Relaxed surfaces of C9Zr6Al6Sb2Tl (P-3m1)

Miller indices refer to the conventional cell with roughly a = 3.4 Å, c = 35.8 Å. A slab's termination, or an adsorbate's site, needn't be the most stable one. Unless it was free, the lattice is the bulk crystal's, which may come from another functional.

A (0001) slab (6 Al, 9 C, 2 Sb, 1 Tl and 6 Zr atoms), relaxed in r2SCAN+rVV10 with the first 19 atoms held:
24
Lattice="3.3498 0 0 -1.6749 2.901 0 0 0 47.65" pbc="T T F"
Zr 1.675 0.967 12.459
C 0 1.934 13.987
Al 0 0 14.69
C 0 0 16.688
Al 0 1.934 16.72
Al 0 0 18.695
C 0 1.934 19.36
Zr 1.675 0.967 20.931
C 0 0 22.228
Zr 0 1.934 23.524
C 1.675 0.967 25.095
Al 0 0 25.761
Al 1.675 0.967 27.735
C 0 0 27.768
Al 0 0 29.766
C 1.675 0.967 30.468
Zr 0 1.934 31.996
C 0 0 33.335
Zr 1.675 0.967 34.566
Sb 1.675 0.967 7.473
Zr 0 1.934 9.885
C 0 0 11.121
Sb 0 1.934 36.943
Tl 0 0 39.938

A (10-10) slab (24 Al, 36 C, 8 Sb, 4 Tl and 24 Zr atoms), relaxed in r2SCAN+rVV10 with the first 48 atoms held:
96
Lattice="3.3498 0 0 0 35.8449 0 0 0 29.5052" pbc="T T F"
C 1.675 2.868 12.335
Al 1.675 5.507 12.335
C 1.675 8.241 12.335
Zr 1.675 12.338 12.335
Sb 1.675 21.117 12.335
Zr 1.675 26.076 12.335
Zr 1.675 34.548 12.335
C 0 0 13.302
Al 0 3.533 13.302
C 0 5.54 13.302
Al 0 7.538 13.302
C 0 11.108 13.302
Tl 0 17.922 13.302
C 0 24.737 13.302
Al 0 28.307 13.302
C 0 30.305 13.302
Al 0 32.312 13.302
Zr 1.675 1.297 14.269
Zr 1.675 9.769 14.269
Sb 1.675 14.728 14.269
Zr 1.675 23.507 14.269
C 1.675 27.604 14.269
Al 1.675 30.338 14.269
C 1.675 32.977 14.269
C 0 2.868 15.236
Al 0 5.507 15.236
C 0 8.241 15.236
Zr 0 12.338 15.236
Sb 0 21.117 15.236
Zr 0 26.076 15.236
Zr 0 34.548 15.236
C 1.675 0 16.203
Al 1.675 3.533 16.203
C 1.675 5.54 16.203
Al 1.675 7.538 16.203
C 1.675 11.108 16.203
Tl 1.675 17.922 16.203
C 1.675 24.737 16.203
Al 1.675 28.307 16.203
C 1.675 30.305 16.203
Al 1.675 32.312 16.203
Zr 0 1.297 17.17
Zr 0 9.769 17.17
Sb 0 14.728 17.17
Zr 0 23.507 17.17
C 0 27.604 17.17
Al 0 30.338 17.17
C 0 32.977 17.17
C 0 30.326 7.497
Al 0 28.394 7.688
Al 0 32.254 7.707
Sb 1.675 14.335 8.267
Al 1.675 30.305 8.428
C 1.675 27.614 8.455
C 1.675 33.052 8.463
Zr 0 12.176 9.495
Zr 0 26.113 9.561
Zr 0 34.549 9.575
Tl 1.675 17.477 10.188
C 1.675 0.002 10.411
C 1.675 11.03 10.412
C 1.675 24.772 10.383
Al 1.675 28.33 10.388
C 1.675 30.317 10.411
Al 1.675 32.302 10.382
Sb 0 14.651 11.165
C 0 27.604 11.326
C 0 33.03 11.324
Zr 0 23.536 11.377
Al 0 30.31 11.369
Zr 0 1.316 11.469
Zr 0 9.717 11.496
Zr 1.675 26.128 18.009
Zr 1.675 34.529 18.036
Al 1.675 5.535 18.136
Zr 1.675 12.309 18.128
C 1.675 2.814 18.181
C 1.675 8.241 18.179
Sb 1.675 21.194 18.341
C 0 -0.002 19.094
Al 0 3.543 19.124
C 0 5.528 19.094
Al 0 7.515 19.118
C 0 11.073 19.122
C 0 24.815 19.094
Tl 0 18.368 19.317
Zr 1.675 1.296 19.93
Zr 1.675 9.732 19.944
Zr 1.675 23.669 20.011
C 0 2.793 21.042
Al 0 5.539 21.077
C 0 8.231 21.051
Sb 0 21.51 21.238
Al 1.675 3.591 21.799
Al 1.675 7.451 21.817
C 1.675 5.519 22.008

A (10-11) slab (24 Al, 36 C, 8 Sb, 4 Tl and 24 Zr atoms), relaxed in r2SCAN+rVV10 with the first 59 atoms held:
96
Lattice="3.3498 0 0 1.6749 35.9621 0 0 0 30.6741" pbc="T T F"
Sb 1.675 20.658 11.739
C 3.35 32.558 11.732
C 3.35 10.603 11.896
Zr 1.675 0.746 12.068
Zr 1.675 25.601 12.139
Tl 3.35 17.396 12.445
Zr 1.675 9.191 12.752
Zr 1.675 34.046 12.823
C 3.35 24.189 12.995
C 3.35 2.234 13.159
Sb 1.675 14.134 13.152
Al 3.35 27.746 13.283
Al 3.35 4.865 13.372
C 3.35 29.738 13.444
C 3.35 7.59 13.592
Al 3.35 31.738 13.606
Zr 3.35 11.674 13.923
Zr 1.675 22.884 13.86
C 3.35 35.26 13.891
Al 1.675 2.819 14.176
C 1.675 26.968 14.19
C 1.675 4.82 14.338
Al 1.675 29.693 14.411
Al 1.675 6.811 14.499
Sb 3.35 20.424 14.631
C 1.675 32.324 14.624
C 1.675 10.369 14.787
Zr 3.35 0.512 14.96
Zr 3.35 25.367 15.031
Tl 1.675 17.162 15.337
Zr 3.35 8.957 15.643
Zr 3.35 33.812 15.714
C 1.675 23.955 15.887
Sb 3.35 13.9 16.043
C 1.675 2 16.05
Al 1.675 27.512 16.175
Al 1.675 4.631 16.263
C 1.675 29.504 16.336
C 1.675 7.356 16.484
Al 1.675 31.504 16.498
Zr 1.675 11.44 16.814
Zr 3.35 22.65 16.751
C 1.675 35.026 16.783
Al 3.35 2.585 17.068
C 3.35 26.734 17.082
C 3.35 4.586 17.23
Al 3.35 29.459 17.302
Al 3.35 6.577 17.391
Sb 1.675 20.19 17.523
C 3.35 32.09 17.515
C 3.35 10.135 17.679
Zr 1.675 0.278 17.851
Zr 1.675 25.133 17.923
Tl 3.35 16.928 18.229
Zr 1.675 8.723 18.535
Zr 1.675 33.577 18.606
C 3.35 23.721 18.778
C 3.35 1.766 18.942
Sb 1.675 13.665 18.935
Al 3.35 28.269 7.697
C 3.35 30.207 7.66
Al 3.35 32.107 8.026
C 1.675 27.432 8.401
Al 1.675 30.115 8.59
C 1.675 32.836 8.852
Zr 3.35 25.854 9.381
C 1.675 24.446 10.087
Zr 3.35 34.221 10.069
Sb 3.35 14.18 10.191
Al 1.675 27.996 10.389
C 1.675 29.968 10.566
Al 1.675 31.942 10.712
Zr 3.35 23.14 10.979
C 1.675 35.488 10.976
Zr 1.675 11.9 11.135
C 3.35 27.194 11.262
Al 3.35 29.91 11.523
Al 3.35 4.411 19.151
C 3.35 7.133 19.413
Zr 1.675 22.429 19.553
Zr 3.35 11.184 19.692
C 3.35 34.798 19.697
Al 1.675 2.382 19.964
C 1.675 4.356 20.108
Al 1.675 6.328 20.286
Zr 3.35 0.103 20.606
C 1.675 9.874 20.583
Tl 1.675 18.921 20.655
Zr 3.35 8.472 21.294
C 1.675 1.486 21.821
Sb 3.35 21.346 21.855
Al 1.675 4.213 22.085
C 1.675 6.888 22.273
Al 3.35 2.217 22.648
C 3.35 4.117 23.014
Al 3.35 6.055 22.978

A (01-11) slab (24 Al, 36 C, 8 Sb, 4 Tl and 24 Zr atoms), relaxed in r2SCAN+rVV10 with the first 55 atoms held:
96
Lattice="3.3498 0 0 -1.6749 35.9621 0 0 0 29.9064" pbc="T T F"
C 1.675 33.416 11.811
C 1.675 8.604 11.879
Al 1.675 30.785 12.024
Al 1.675 5.879 12.099
Tl 0 18.332 12.062
C 1.675 28.06 12.244
C 1.675 3.248 12.312
C 0 11.539 12.611
Zr 1.675 23.976 12.575
Zr 0 35.06 12.648
Al 0 7.982 12.899
C 0 5.99 13.06
Al 0 3.99 13.222
Sb 1.675 15.226 13.283
Zr 0 26.615 13.332
C 0 0.468 13.507
Zr 1.675 10.283 13.683
Sb 0 21.673 13.732
Al 1.675 32.909 13.792
C 1.675 30.908 13.954
Al 1.675 28.917 14.115
Zr 1.675 1.839 14.367
Zr 0 12.922 14.44
C 1.675 25.359 14.403
C 0 33.65 14.703
C 0 8.838 14.77
Al 0 31.019 14.916
Al 0 6.113 14.991
Tl 1.675 18.566 14.953
C 0 28.294 15.136
C 0 3.482 15.204
C 1.675 11.773 15.503
Zr 0 24.21 15.467
Zr 1.675 35.294 15.54
Al 1.675 8.216 15.791
C 1.675 6.224 15.952
Al 1.675 4.224 16.114
Sb 0 15.46 16.175
Zr 1.675 26.849 16.223
C 1.675 0.702 16.399
Zr 0 10.517 16.575
Sb 1.675 21.907 16.623
Al 0 33.143 16.684
C 0 31.142 16.846
Al 0 29.151 17.007
Zr 0 2.073 17.258
Zr 1.675 13.156 17.331
C 0 25.593 17.295
C 1.675 33.884 17.594
C 1.675 9.072 17.662
Tl 0 18.8 17.845
Al 1.675 31.253 17.807
Al 1.675 6.347 17.882
C 1.675 28.528 18.028
C 1.675 3.716 18.095
Sb 1.675 14.312 7.299
C 1.675 30.45 8.175
Al 1.675 32.387 8.235
Al 1.675 28.541 8.529
Zr 0 12.315 8.747
Tl 1.675 17.356 8.668
C 0 33.248 8.927
Al 0 30.498 9.105
C 0 27.835 9.362
C 1.675 11.24 9.748
Zr 1.675 34.82 9.912
Sb 0 14.896 10.273
C 1.675 0.228 10.627
Zr 1.675 26.425 10.583
Zr 0 10.007 10.922
Al 0 32.653 10.897
C 0 30.679 11.076
Al 0 28.705 11.235
C 0 25.143 11.492
Zr 0 1.627 11.572
Zr 1.675 12.677 11.573
Zr 1.675 24.446 18.341
Zr 0 35.506 18.335
C 0 11.989 18.411
Al 0 8.427 18.671
C 0 6.453 18.83
Al 0 4.479 19.009
Zr 0 27.127 18.976
C 0 0.943 19.279
Zr 1.675 10.705 19.324
Sb 0 22.187 19.771
Zr 1.675 2.312 19.994
C 1.675 25.904 20.144
C 0 9.3 20.543
Al 0 6.631 20.801
C 0 3.886 20.98
Zr 0 24.837 21.15
Al 1.675 8.591 21.377
Al 1.675 4.745 21.673
C 1.675 6.683 21.731
Sb 1.675 22.857 22.637
